Relaxed structures from a DFT study of an adatom of Au on free-standing monolayer h-BN

They can include metastable forms and reference structures, such as a clean host or a free molecule. Learned potentials proposed many of the starting structures, and made any amorphous part.

A slab (AuB81N81, charge -1), relaxed in HSE06:
163
Lattice="22.4557 0 0 -11.2278 19.4472 0 0 0 16" pbc="T T F"
B 7.482 -0.002 6.607
B 9.979 -0.001 6.595
B 12.476 -0.001 6.595
B 14.974 -0.002 6.608
N 4.99 1.44 6.648
N 7.485 1.44 6.612
N 9.98 1.44 6.6
N 12.476 1.44 6.6
N 14.971 1.44 6.613
N 17.466 1.44 6.649
B 6.231 2.157 6.629
B 8.73 2.159 6.607
B 11.228 2.159 6.602
B 13.726 2.159 6.608
B 16.225 2.157 6.63
N 3.741 3.601 6.648
N 6.237 3.601 6.625
N 8.732 3.601 6.609
N 11.228 3.601 6.604
N 13.723 3.601 6.609
N 16.219 3.601 6.625
N 18.714 3.601 6.649
B -2.489 4.317 6.64
B 0 4.317 6.644
B 2.489 4.317 6.64
B 4.984 4.318 6.629
B 7.481 4.319 6.615
B 9.979 4.32 6.607
B 12.477 4.32 6.607
B 14.974 4.319 6.615
B 17.472 4.318 6.63
N -2.495 5.764 6.613
N 0 5.765 6.613
N 2.495 5.764 6.612
N 4.989 5.762 6.612
N 7.484 5.762 6.609
N 9.98 5.762 6.606
N 12.476 5.762 6.606
N 14.971 5.762 6.609
N 17.467 5.762 6.612
B -3.739 6.48 6.607
B -1.246 6.48 6.606
B 1.246 6.48 6.605
B 3.74 6.48 6.607
B 6.235 6.481 6.607
B 8.731 6.482 6.607
B 11.228 6.482 6.607
B 13.725 6.482 6.607
B 16.221 6.481 6.607
N -3.742 7.924 6.594
N -1.247 7.925 6.59
N 1.247 7.925 6.59
N 3.742 7.924 6.594
N 6.237 7.923 6.599
N 8.732 7.923 6.604
N 11.228 7.923 6.606
N 13.723 7.923 6.604
N 16.219 7.923 6.599
B -4.989 8.643 6.595
B -2.494 8.643 6.589
B 0 8.642 6.587
B 2.494 8.643 6.589
B 4.989 8.643 6.595
B 7.484 8.644 6.601
B 9.98 8.645 6.606
B 12.476 8.645 6.606
B 14.972 8.644 6.601
N -4.989 10.084 6.589
N -2.495 10.085 6.582
N 0 10.085 6.579
N 2.495 10.085 6.582
N 4.99 10.084 6.589
N 7.485 10.084 6.599
N 9.98 10.085 6.608
N 12.476 10.085 6.608
N 14.971 10.084 6.599
B -6.237 10.805 6.594
B -3.742 10.804 6.584
B -1.247 10.804 6.579
B 1.247 10.804 6.579
B 3.742 10.804 6.584
B 6.237 10.805 6.594
B 8.733 10.808 6.606
B 11.228 10.809 6.614
B 13.723 10.808 6.606
N -6.237 12.244 6.594
N -3.742 12.244 6.582
N -1.247 12.245 6.576
N 1.247 12.245 6.576
N 3.742 12.244 6.582
N 6.237 12.244 6.594
N 8.732 12.245 6.611
N 11.228 12.246 6.624
N 13.724 12.245 6.611
B -7.485 12.969 6.606
B -4.99 12.966 6.589
B -2.495 12.965 6.579
B 0 12.965 6.576
B 2.495 12.965 6.579
B 4.99 12.966 6.589
B 7.486 12.969 6.606
B 9.981 12.972 6.628
B 12.475 12.972 6.628
N -7.483 14.405 6.611
N -4.988 14.404 6.59
N -2.494 14.405 6.579
N 0 14.405 6.576
N 2.494 14.405 6.579
N 4.988 14.404 6.59
N 7.483 14.405 6.612
N 9.98 14.406 6.648
N 12.476 14.406 6.647
B -8.734 15.133 6.638
B -6.239 15.128 6.605
B -3.743 15.126 6.586
B -1.248 15.125 6.579
B 1.248 15.125 6.579
B 3.743 15.126 6.587
B 6.239 15.128 6.605
B 8.734 15.133 6.639
N -6.235 16.564 6.612
N -3.741 16.565 6.59
N -1.247 16.565 6.582
N 1.247 16.565 6.582
N 3.741 16.565 6.591
N 6.235 16.565 6.612
B -7.489 17.289 6.643
B -4.993 17.286 6.605
B -2.496 17.286 6.589
B 0 17.286 6.585
B 2.496 17.286 6.59
B 4.993 17.286 6.606
B 7.489 17.289 6.644
N -4.989 18.726 6.612
N -2.494 18.726 6.594
N 0 18.726 6.59
N 2.495 18.726 6.595
N 4.989 18.726 6.613
B -6.244 19.445 6.639
B 6.244 19.445 6.64
N 2.495 1.44 6.73
N 19.961 1.441 6.731
B -1.235 2.154 6.734
B 1.235 2.154 6.734
B 3.731 2.154 6.679
B 18.724 2.154 6.68
N -1.247 3.605 6.656
N 1.247 3.605 6.655
B 11.228 15.139 6.678
N -8.73 16.565 6.654
N 8.73 16.565 6.654
N 11.228 16.566 6.729
B -9.98 17.301 6.732
B 9.98 17.301 6.733
N -7.482 18.725 6.654
N 7.482 18.725 6.655
B -8.745 19.44 6.733
B 8.745 19.44 6.733
N 0 1.453 6.796
N -9.969 18.721 6.794
N 9.97 18.721 6.795
B 0 0 7.122
Au 0.004 -0.001 9.424

A slab (AuB81N81, charge -2, net moment 1 μB), relaxed in r2SCAN+rVV10:
163
Lattice="22.4948 0 0 -11.2474 19.4811 0 0 0 16" pbc="T T F"
B 9.997 -0.001 6.643
B 12.498 -0.001 6.642
N 9.998 1.442 6.647
N 12.497 1.442 6.646
B 11.248 2.163 6.648
N 11.248 3.607 6.649
N 0 5.775 6.649
N 9.998 5.772 6.65
N 12.498 5.772 6.65
B -3.746 6.492 6.648
B -1.248 6.492 6.645
B 1.249 6.492 6.645
B 3.747 6.492 6.648
B 6.246 6.492 6.65
B 8.747 6.493 6.65
B 11.248 6.494 6.649
B 13.748 6.493 6.649
B 16.249 6.492 6.649
N -3.749 7.938 6.638
N -1.249 7.939 6.633
N 1.25 7.939 6.633
N 3.749 7.938 6.638
N 6.248 7.937 6.643
N 8.748 7.937 6.647
N 11.248 7.937 6.649
N 13.747 7.937 6.647
N 16.247 7.937 6.642
B -4.997 8.658 6.638
B -2.498 8.658 6.633
B 0 8.658 6.63
B 2.499 8.658 6.632
B 4.998 8.658 6.638
B 7.498 8.659 6.644
B 9.998 8.66 6.649
B 12.498 8.66 6.649
B 14.998 8.659 6.644
N -4.998 10.101 6.634
N -2.499 10.102 6.627
N 0 10.102 6.624
N 2.499 10.102 6.626
N 4.999 10.101 6.633
N 7.498 10.102 6.643
N 14.997 10.102 6.643
B -6.248 10.824 6.64
B -3.749 10.823 6.63
B -1.249 10.823 6.624
B 1.25 10.823 6.623
B 3.749 10.823 6.629
B 6.248 10.824 6.639
N -6.247 12.266 6.641
N -3.748 12.266 6.629
N -1.249 12.266 6.622
N 1.25 12.266 6.621
N 3.749 12.266 6.627
N 6.248 12.266 6.639
B -4.999 12.988 6.636
B -2.499 12.987 6.626
B 0 12.987 6.622
B 2.5 12.987 6.624
B 4.999 12.988 6.634
N -4.997 14.429 6.639
N -2.498 14.43 6.628
N 0 14.43 6.623
N 2.499 14.43 6.626
N 4.997 14.429 6.636
B -3.749 15.152 6.636
B -1.25 15.152 6.627
B 1.25 15.152 6.626
B 3.75 15.152 6.633
B 6.25 15.154 6.648
N -3.747 16.594 6.64
N -1.249 16.594 6.631
N 1.249 16.594 6.63
N 3.748 16.594 6.637
B -2.5 17.316 6.639
B 0 17.316 6.633
B 2.5 17.316 6.637
B 5.001 17.316 6.649
N -2.499 18.759 6.644
N 0 18.759 6.638
N 2.499 18.759 6.642
B 7.496 -0.002 6.654
B 15 -0.002 6.652
N 4.998 1.442 6.688
N 7.498 1.442 6.658
N 14.997 1.442 6.656
N 17.497 1.442 6.686
B -1.238 2.158 6.748
B 1.238 2.158 6.749
B 3.738 2.158 6.713
B 6.243 2.161 6.672
B 8.746 2.163 6.653
B 13.75 2.163 6.652
B 16.253 2.161 6.67
B 18.757 2.158 6.712
N -1.25 3.611 6.683
N 1.25 3.611 6.683
N 3.748 3.608 6.685
N 6.248 3.607 6.667
N 8.748 3.607 6.654
N 13.748 3.607 6.653
N 16.247 3.607 6.666
N 18.747 3.608 6.685
B -2.494 4.325 6.675
B 0 4.325 6.675
B 2.494 4.325 6.675
B 4.993 4.325 6.67
B 7.495 4.327 6.658
B 9.997 4.328 6.651
B 12.498 4.328 6.651
B 15 4.327 6.657
B 17.502 4.325 6.669
N -2.499 5.774 6.652
N 2.499 5.774 6.651
N 4.998 5.772 6.654
N 7.498 5.772 6.652
N 14.997 5.772 6.651
N 17.497 5.772 6.653
N 9.998 10.102 6.651
N 12.497 10.102 6.652
B 8.748 10.826 6.65
B 11.248 10.827 6.657
B 13.747 10.826 6.651
N 8.748 12.267 6.655
N 11.248 12.267 6.667
N 13.748 12.267 6.657
B -7.498 12.991 6.653
B 7.499 12.991 6.651
B 9.998 12.994 6.671
B 12.497 12.994 6.672
N -7.496 14.43 6.658
N 7.497 14.43 6.655
N 9.997 14.431 6.688
N 12.498 14.431 6.689
B -8.749 15.158 6.681
B -6.249 15.154 6.652
B 8.749 15.158 6.678
B 11.248 15.165 6.715
N -8.744 16.593 6.69
N -6.246 16.593 6.657
N 6.246 16.593 6.653
N 8.745 16.593 6.686
B -7.502 17.318 6.682
B -5.001 17.316 6.652
B 7.502 17.318 6.678
N -7.495 18.758 6.688
N -4.997 18.758 6.658
N 4.998 18.758 6.656
N 7.495 18.758 6.685
B -6.254 19.479 6.68
B 6.255 19.479 6.677
B 8.76 19.474 6.749
N 2.499 1.443 6.753
N 19.996 1.443 6.751
N 0 1.456 6.789
N 11.248 16.595 6.755
B -9.997 17.33 6.753
B 9.998 17.33 6.751
N -9.987 18.753 6.792
N 9.987 18.753 6.79
B -8.76 19.474 6.752
B 0 0 7.112
Au -0.003 0.003 9.379

A slab (AuB81N81, charge +1), relaxed in HSE06:
163
Lattice="22.4557 0 0 -11.2278 19.4472 0 0 0 16" pbc="T T F"
B 7.493 0.003 6.747
B 9.983 0.002 6.699
B 12.475 0.001 6.684
B 14.967 0.002 6.699
B 17.458 0.003 6.747
N 7.487 1.442 6.736
N 9.981 1.441 6.692
N 12.475 1.441 6.677
N 14.97 1.441 6.691
N 17.464 1.442 6.736
B 8.738 2.163 6.704
B 11.229 2.162 6.677
B 13.721 2.162 6.677
B 16.213 2.163 6.704
N 6.239 3.602 6.733
N 8.734 3.602 6.691
N 11.228 3.602 6.669
N 13.723 3.602 6.669
N 16.217 3.602 6.691
N 18.711 3.602 6.733
B 4.997 4.326 6.741
B 7.49 4.324 6.701
B 9.983 4.323 6.674
B 12.475 4.322 6.664
B 14.968 4.323 6.673
B 17.461 4.324 6.701
B 19.954 4.326 6.741
N -2.496 5.762 6.713
N 0 5.76 6.738
N 2.495 5.76 6.739
N 4.991 5.762 6.713
N 7.486 5.762 6.686
N 9.981 5.762 6.667
N 12.475 5.762 6.661
N 14.97 5.762 6.667
N 17.465 5.762 6.686
B -3.746 6.484 6.691
B -1.25 6.484 6.713
B 1.248 6.484 6.725
B 3.745 6.484 6.714
B 6.241 6.484 6.692
B 8.735 6.483 6.673
B 11.229 6.482 6.663
B 13.722 6.482 6.663
B 16.216 6.483 6.673
N -3.743 7.922 6.682
N -1.248 7.921 6.694
N 1.248 7.921 6.7
N 3.743 7.921 6.694
N 6.238 7.922 6.682
N 8.733 7.923 6.672
N 11.228 7.922 6.668
N 13.723 7.922 6.667
N 16.217 7.923 6.672
B -4.991 8.642 6.677
B -2.496 8.643 6.684
B -0.001 8.644 6.691
B 2.496 8.644 6.691
B 4.991 8.643 6.684
B 7.486 8.642 6.678
B 9.981 8.641 6.674
B 12.475 8.64 6.673
B 14.97 8.641 6.674
N -4.991 10.083 6.684
N -2.496 10.083 6.682
N 0 10.083 6.682
N 2.495 10.083 6.682
N 4.991 10.083 6.682
N 7.486 10.083 6.685
N 9.981 10.083 6.689
N 12.475 10.083 6.692
N 14.97 10.083 6.689
B -6.238 10.8 6.695
B -3.743 10.803 6.687
B -1.248 10.804 6.682
B 1.248 10.804 6.68
B 3.743 10.804 6.682
B 6.238 10.803 6.687
B 8.733 10.8 6.696
B 11.228 10.798 6.704
B 13.723 10.798 6.704
N -6.239 12.244 6.719
N -3.744 12.245 6.699
N -1.248 12.245 6.685
N 1.248 12.244 6.681
N 3.743 12.245 6.686
N 6.239 12.245 6.7
N 8.734 12.244 6.72
N 11.228 12.243 6.738
N 13.723 12.243 6.737
B -4.99 12.962 6.72
B -2.495 12.964 6.697
B 0 12.965 6.684
B 2.495 12.965 6.684
B 4.99 12.964 6.697
B 7.485 12.962 6.721
B 9.979 12.957 6.747
B 14.972 12.957 6.747
N -4.992 14.406 6.747
N -2.497 14.406 6.709
N -0.001 14.406 6.688
N 2.496 14.406 6.688
N 4.992 14.406 6.709
N 7.487 14.406 6.747
B -3.741 15.124 6.734
B -1.247 15.126 6.699
B 1.248 15.126 6.687
B 3.742 15.126 6.699
B 6.236 15.124 6.734
N -3.744 16.567 6.748
N -1.248 16.567 6.703
N 1.248 16.567 6.689
N 3.744 16.567 6.703
N 6.24 16.567 6.748
B -2.492 17.287 6.723
B 0.001 17.287 6.693
B 2.494 17.287 6.693
B 4.987 17.287 6.723
N -2.495 18.728 6.721
N 0 18.728 6.69
N 2.495 18.728 6.69
N 4.99 18.728 6.721
B 5.007 0.006 6.839
B 19.944 0.006 6.839
N 4.993 1.442 6.818
N 19.958 1.442 6.818
B 3.757 2.172 6.836
B 6.247 2.166 6.76
B 18.704 2.166 6.759
B 21.194 2.172 6.836
N -1.249 3.601 6.784
N 1.248 3.599 6.821
N 3.744 3.601 6.784
B -0.003 4.327 6.781
B 2.499 4.327 6.781
B 12.475 12.954 6.763
N -7.486 14.404 6.791
N 9.981 14.404 6.791
N 12.475 14.402 6.822
B -6.235 15.12 6.789
B 8.73 15.12 6.789
B 11.225 15.108 6.842
B 13.726 15.108 6.842
N -6.24 16.567 6.829
N 8.735 16.567 6.829
B -4.984 17.287 6.789
B 7.479 17.287 6.789
N -4.989 18.728 6.79
N 7.484 18.728 6.79
N -0.003 1.443 6.927
N 2.498 1.443 6.927
B 1.248 2.173 6.894
N -8.732 16.562 6.931
N 11.227 16.562 6.931
B -7.474 17.28 6.9
B 9.969 17.28 6.9
N -7.481 18.728 6.93
N 9.976 18.728 6.93
B 2.542 0.027 7.024
B 22.409 0.027 7.024
B 12.475 17.232 7.026
N -9.98 18.727 7.253
Au -9.98 18.731 9.339

A slab (AuB81N81, net moment 1 μB), relaxed in HSE06:
163
Lattice="22.4557 0 0 -11.2278 19.4472 0 0 0 16" pbc="T T F"
B 9.988 0.004 6.532
B 12.483 0.004 6.494
B 14.978 0.004 6.475
B 17.472 0.005 6.487
B 19.964 0.007 6.537
N 9.988 1.445 6.523
N 12.483 1.445 6.484
N 14.978 1.445 6.466
N 17.473 1.445 6.479
N 19.968 1.446 6.518
B -1.239 2.166 6.537
B 8.741 2.165 6.54
B 11.236 2.165 6.498
B 13.731 2.165 6.47
B 16.226 2.166 6.467
B 18.72 2.166 6.493
N -1.239 3.606 6.528
N 8.741 3.606 6.531
N 11.236 3.606 6.491
N 13.731 3.606 6.465
N 16.226 3.606 6.464
N 18.721 3.606 6.488
B -2.487 4.326 6.507
B 0.008 4.326 6.545
B 7.494 4.326 6.546
B 9.988 4.326 6.509
B 12.483 4.326 6.477
B 14.978 4.326 6.464
B 17.473 4.326 6.475
N -2.487 5.766 6.508
N 0.008 5.766 6.541
N 7.493 5.766 6.539
N 9.988 5.766 6.506
N 12.483 5.767 6.478
N 14.979 5.767 6.469
N 17.474 5.767 6.48
B -3.735 6.487 6.498
B -1.239 6.487 6.526
B 6.246 6.487 6.549
B 8.741 6.487 6.522
B 11.236 6.487 6.494
B 13.731 6.487 6.477
B 16.226 6.487 6.479
N -3.734 7.927 6.509
N -1.239 7.927 6.531
N 1.256 7.927 6.548
N 6.246 7.927 6.542
N 8.741 7.927 6.521
N 11.236 7.927 6.501
N 13.731 7.927 6.49
N 16.226 7.927 6.494
B -4.982 8.648 6.51
B -2.487 8.648 6.526
B 0.008 8.648 6.541
B 2.503 8.648 6.549
B 4.998 8.648 6.545
B 7.493 8.647 6.531
B 9.988 8.647 6.514
B 12.484 8.647 6.503
B 14.979 8.648 6.501
N -4.982 10.088 6.53
N -2.487 10.088 6.538
N 0.008 10.088 6.544
N 2.503 10.088 6.543
N 4.998 10.088 6.538
N 7.493 10.088 6.53
N 9.989 10.088 6.523
N 12.484 10.088 6.52
N 14.979 10.088 6.523
B -6.23 10.808 6.538
B -3.734 10.808 6.543
B -1.239 10.808 6.545
B 1.256 10.808 6.543
B 3.751 10.808 6.537
B 6.246 10.808 6.531
B 8.741 10.808 6.528
B 11.236 10.808 6.528
B 13.731 10.808 6.532
N 1.256 12.249 6.539
N 3.751 12.249 6.529
N 6.246 12.249 6.526
N 8.741 12.249 6.532
N 11.236 12.249 6.543
B 0.008 12.969 6.545
B 2.503 12.969 6.529
B 4.998 12.969 6.522
B 7.493 12.969 6.527
B 9.988 12.968 6.541
N 0.008 14.41 6.542
N 2.503 14.41 6.52
N 4.998 14.41 6.512
N 7.493 14.409 6.523
N 9.988 14.409 6.549
B 1.256 15.13 6.525
B 3.751 15.13 6.509
B 6.246 15.13 6.513
B 8.741 15.128 6.536
N -1.239 16.571 6.549
N 1.256 16.571 6.515
N 3.751 16.571 6.496
N 6.246 16.57 6.504
N 8.74 16.57 6.536
B 0.008 17.291 6.527
B 2.503 17.291 6.498
B 4.998 17.291 6.492
B 7.493 17.29 6.516
N 0.008 18.731 6.516
N 2.503 18.731 6.485
N 4.998 18.731 6.48
N 7.492 18.731 6.508
B 0.013 0.007 6.579
B 2.505 0.005 6.593
B 4.999 0.005 6.595
B 7.494 0.004 6.572
N 0.009 1.446 6.561
N 2.504 1.445 6.588
N 4.999 1.445 6.59
N 7.494 1.445 6.564
B 1.257 2.166 6.572
B 3.751 2.166 6.587
B 6.246 2.165 6.575
N 1.256 3.606 6.564
N 3.751 3.606 6.579
N 6.246 3.606 6.567
B 2.504 4.326 6.57
B 4.999 4.326 6.571
N 2.503 5.767 6.563
N 4.998 5.767 6.562
B 1.256 6.487 6.551
B 3.751 6.487 6.56
N 3.751 7.927 6.553
N -6.23 12.249 6.56
N -3.734 12.249 6.56
N -1.239 12.249 6.552
N 13.731 12.249 6.553
B -7.477 12.969 6.567
B -4.982 12.969 6.569
B -2.487 12.969 6.56
B 12.484 12.969 6.556
N -7.477 14.41 6.584
N -4.982 14.41 6.583
N -2.487 14.41 6.567
N 12.484 14.409 6.571
B -8.725 15.13 6.584
B -6.229 15.13 6.59
B -3.734 15.13 6.579
B -1.239 15.13 6.554
B 11.236 15.128 6.565
N -8.725 16.57 6.594
N -6.229 16.571 6.598
N -3.734 16.571 6.582
N 11.236 16.57 6.572
B -9.972 17.29 6.587
B -7.477 17.291 6.599
B -4.982 17.291 6.592
B -2.487 17.291 6.564
B 9.988 17.285 6.565
N -9.971 18.731 6.587
N -7.477 18.731 6.599
N -4.982 18.731 6.59
N -2.487 18.731 6.558
N 9.988 18.731 6.574
Au 9.916 18.729 9.536

A slab (AuB81N81, net moment 1 μB), relaxed in HSE06:
163
Lattice="22.4557 0 0 -11.2278 19.4472 0 0 0 16" pbc="T T F"
B 7.485 0 6.525
B 9.98 0 6.516
B 12.475 0 6.528
N 4.99 1.441 6.545
N 7.485 1.441 6.519
N 9.98 1.441 6.51
N 12.475 1.441 6.523
B 6.238 2.161 6.528
B 8.733 2.161 6.51
B 11.228 2.161 6.512
B 13.723 2.161 6.533
N 3.743 3.602 6.545
N 6.238 3.601 6.519
N 8.733 3.601 6.502
N 11.228 3.601 6.505
N 13.723 3.601 6.524
B 4.99 4.322 6.526
B 7.485 4.322 6.506
B 9.98 4.322 6.499
B 12.475 4.322 6.51
B 14.97 4.322 6.533
N 0 5.762 6.55
N 2.495 5.762 6.536
N 4.99 5.762 6.517
N 7.485 5.762 6.5
N 9.98 5.762 6.495
N 12.475 5.762 6.505
N 14.97 5.762 6.523
N 17.465 5.762 6.542
B -3.743 6.483 6.541
B -1.248 6.483 6.544
B 1.248 6.483 6.537
B 3.743 6.483 6.522
B 6.238 6.482 6.506
B 8.733 6.482 6.497
B 11.228 6.482 6.499
B 13.723 6.482 6.512
B 16.218 6.483 6.528
N -3.743 7.923 6.527
N -1.248 7.923 6.529
N 1.248 7.923 6.524
N 3.743 7.923 6.515
N 6.238 7.923 6.505
N 8.733 7.923 6.501
N 11.228 7.923 6.502
N 13.723 7.923 6.51
N 16.218 7.923 6.52
B -4.99 8.643 6.521
B -2.495 8.643 6.523
B 0 8.643 6.521
B 2.495 8.643 6.517
B 4.99 8.643 6.511
B 7.485 8.643 6.507
B 9.98 8.643 6.506
B 12.475 8.643 6.51
B 14.97 8.643 6.516
N -4.99 10.084 6.516
N -2.495 10.084 6.514
N 0 10.084 6.513
N 2.495 10.084 6.513
N 4.99 10.084 6.515
N 7.485 10.084 6.517
N 9.98 10.084 6.519
N 12.475 10.084 6.52
N 14.97 10.084 6.519
B -6.238 10.804 6.52
B -3.743 10.804 6.514
B -1.248 10.804 6.511
B 1.248 10.804 6.512
B 3.743 10.804 6.517
B 6.238 10.804 6.522
B 8.733 10.804 6.527
B 11.228 10.804 6.528
B 13.723 10.804 6.525
N -6.238 12.245 6.526
N -3.743 12.245 6.514
N -1.248 12.245 6.509
N 1.248 12.245 6.513
N 3.743 12.245 6.524
N 6.238 12.244 6.536
N 8.733 12.244 6.545
N 11.228 12.244 6.546
N 13.723 12.244 6.538
B -7.485 12.965 6.538
B -4.99 12.965 6.522
B -2.495 12.965 6.512
B 0 12.965 6.511
B 2.495 12.965 6.522
B 4.99 12.965 6.537
N -7.485 14.405 6.55
N -4.99 14.405 6.528
N -2.495 14.405 6.514
N 0 14.405 6.514
N 2.495 14.405 6.529
B -6.238 15.126 6.543
B -3.743 15.126 6.522
B -1.248 15.126 6.514
B 1.248 15.126 6.523
B 3.743 15.126 6.544
N -6.238 16.566 6.549
N -3.743 16.566 6.526
N -1.248 16.566 6.517
N 1.248 16.566 6.527
B -4.99 17.286 6.538
B -2.495 17.286 6.52
B 0 17.286 6.521
B 2.495 17.286 6.541
N -4.99 18.727 6.538
N -2.495 18.727 6.519
N 0 18.727 6.52
N 2.495 18.727 6.542
B 0.006 0.004 6.627
B 2.497 0.001 6.584
B 4.991 0 6.551
B 14.97 0 6.556
B 17.464 0.001 6.588
B 19.954 0.004 6.628
N 0.001 1.442 6.604
N 2.496 1.441 6.577
N 14.97 1.441 6.551
N 17.465 1.441 6.583
N 19.96 1.442 6.606
B -1.248 2.162 6.6
B 1.249 2.162 6.584
B 3.743 2.161 6.557
B 16.217 2.161 6.562
B 18.712 2.162 6.588
N -1.248 3.601 6.581
N 1.248 3.602 6.568
N 16.218 3.602 6.551
N 18.713 3.602 6.573
B -2.495 4.322 6.57
B 0 4.322 6.568
B 2.496 4.322 6.55
B 17.465 4.322 6.556
N -2.495 5.762 6.552
B 7.485 12.964 6.55
B 9.98 12.964 6.557
B 12.476 12.964 6.551
N 4.99 14.405 6.55
N 7.485 14.405 6.569
N 9.98 14.405 6.578
N 12.476 14.405 6.568
B -8.733 15.125 6.566
B 6.237 15.125 6.568
B 8.732 15.124 6.585
B 11.228 15.124 6.584
N -8.733 16.566 6.578
N 3.743 16.566 6.552
N 6.238 16.566 6.581
N 8.732 16.565 6.604
N 11.228 16.565 6.602
B -9.979 17.286 6.597
B -7.485 17.286 6.566
B 4.99 17.286 6.57
B 7.484 17.286 6.6
B 9.98 17.279 6.627
N -9.979 18.727 6.602
N -7.485 18.727 6.568
N 4.99 18.727 6.573
N 7.484 18.727 6.606
N 9.98 18.727 6.652
Au 9.996 18.715 9.505

A slab (AuB81N81, net moment 1 μB), relaxed in HSE06:
163
Lattice="22.4557 0 0 -11.2278 19.4472 0 0 0 16" pbc="T T F"
B 2.503 0.004 6.631
B 4.992 0.001 6.596
B 7.486 0 6.582
B 9.981 0 6.575
B 12.476 0 6.575
B 14.97 0 6.577
B 17.465 0 6.583
B 19.959 0.001 6.597
B 22.449 0.004 6.631
N -0.001 1.442 6.608
N 2.496 1.442 6.609
N 4.991 1.441 6.596
N 7.486 1.441 6.584
N 9.981 1.44 6.58
N 12.476 1.44 6.579
N 14.97 1.44 6.581
N 17.465 1.441 6.584
N 19.96 1.441 6.594
B -1.249 2.162 6.597
B 1.248 2.162 6.605
B 3.744 2.162 6.598
B 6.239 2.161 6.589
B 8.733 2.161 6.583
B 11.228 2.161 6.581
B 13.723 2.161 6.581
B 16.218 2.161 6.583
B 18.712 2.161 6.588
N -1.248 3.602 6.587
N 1.248 3.601 6.593
N 3.743 3.602 6.59
N 6.238 3.601 6.587
N 8.733 3.601 6.584
N 11.228 3.601 6.584
N 13.723 3.601 6.584
N 16.218 3.601 6.583
N 18.713 3.601 6.584
B -2.496 4.322 6.582
B 0 4.322 6.586
B 2.495 4.322 6.588
B 4.991 4.322 6.586
B 7.486 4.322 6.585
B 9.981 4.322 6.585
B 12.476 4.322 6.585
B 14.97 4.322 6.583
B 17.465 4.322 6.582
N -2.495 5.762 6.576
N 0 5.762 6.578
N 2.495 5.762 6.581
N 4.99 5.762 6.582
N 7.486 5.762 6.583
N 9.981 5.762 6.584
N 12.476 5.762 6.585
N 14.971 5.762 6.582
N 17.466 5.762 6.578
B -3.743 6.482 6.575
B -1.248 6.482 6.574
B 1.248 6.482 6.577
B 3.743 6.482 6.579
B 6.238 6.483 6.581
B 8.733 6.482 6.583
B 11.228 6.482 6.584
B 13.723 6.482 6.583
B 16.218 6.482 6.579
N -3.743 7.923 6.57
N -1.247 7.923 6.568
N 1.248 7.923 6.571
N 3.743 7.923 6.574
N 6.238 7.923 6.577
N 8.733 7.923 6.581
N 11.228 7.923 6.582
N 13.723 7.923 6.58
N 16.218 7.923 6.575
B -4.99 8.643 6.571
B -2.495 8.643 6.567
B 0 8.643 6.568
B 2.495 8.643 6.571
B 4.99 8.643 6.575
B 7.485 8.643 6.578
B 9.98 8.643 6.581
B 12.476 8.643 6.581
B 14.971 8.643 6.577
N -4.99 10.084 6.567
N -2.495 10.084 6.563
N 0 10.084 6.564
N 2.495 10.084 6.567
N 4.99 10.084 6.572
N 7.485 10.084 6.576
N 9.98 10.083 6.58
N 12.476 10.083 6.58
N 14.971 10.083 6.575
B -6.237 10.804 6.571
B -3.742 10.804 6.564
B -1.247 10.804 6.562
B 1.248 10.804 6.564
B 3.743 10.804 6.569
B 6.238 10.804 6.574
B 8.733 10.804 6.578
B 11.228 10.803 6.581
B 13.723 10.803 6.578
N -6.237 12.244 6.571
N -3.742 12.244 6.563
N -1.247 12.244 6.56
N 1.248 12.244 6.562
N 3.743 12.244 6.567
N 6.238 12.244 6.573
N 8.733 12.244 6.578
N 11.228 12.244 6.582
N 13.723 12.244 6.579
B -7.485 12.964 6.577
B -4.99 12.965 6.568
B -2.495 12.965 6.561
B 0 12.965 6.561
B 2.495 12.965 6.565
B 4.99 12.965 6.57
B 7.485 12.965 6.577
B 9.98 12.964 6.582
B 12.476 12.964 6.585
N -7.485 14.405 6.582
N -4.99 14.405 6.571
N -2.495 14.405 6.563
N 0 14.405 6.561
N 2.495 14.405 6.565
N 4.99 14.405 6.571
N 7.485 14.405 6.579
N 9.98 14.405 6.587
N 12.476 14.405 6.592
B -8.732 15.123 6.594
B -6.237 15.125 6.58
B -3.742 15.125 6.568
B -1.247 15.125 6.563
B 1.248 15.125 6.563
B 3.743 15.126 6.568
B 6.238 15.125 6.576
B 8.733 15.125 6.586
B 11.228 15.123 6.595
N -8.732 16.565 6.606
N -6.238 16.566 6.587
N -3.742 16.566 6.572
N -1.247 16.566 6.566
N 1.248 16.566 6.566
N 3.743 16.566 6.57
N 6.238 16.566 6.578
N 8.733 16.566 6.591
N 11.227 16.565 6.607
B -7.484 17.286 6.602
B -4.99 17.286 6.582
B -2.495 17.286 6.571
B 0 17.286 6.567
B 2.495 17.286 6.57
B 4.99 17.286 6.576
B 7.485 17.286 6.586
B 9.979 17.286 6.604
B 12.476 17.278 6.63
N -7.484 18.727 6.607
N -4.989 18.727 6.585
N -2.495 18.727 6.575
N 0 18.727 6.572
N 2.495 18.727 6.573
N 4.99 18.727 6.578
N 7.485 18.727 6.587
N 9.979 18.727 6.607
N -9.98 18.727 6.656
Au -9.991 18.727 9.44
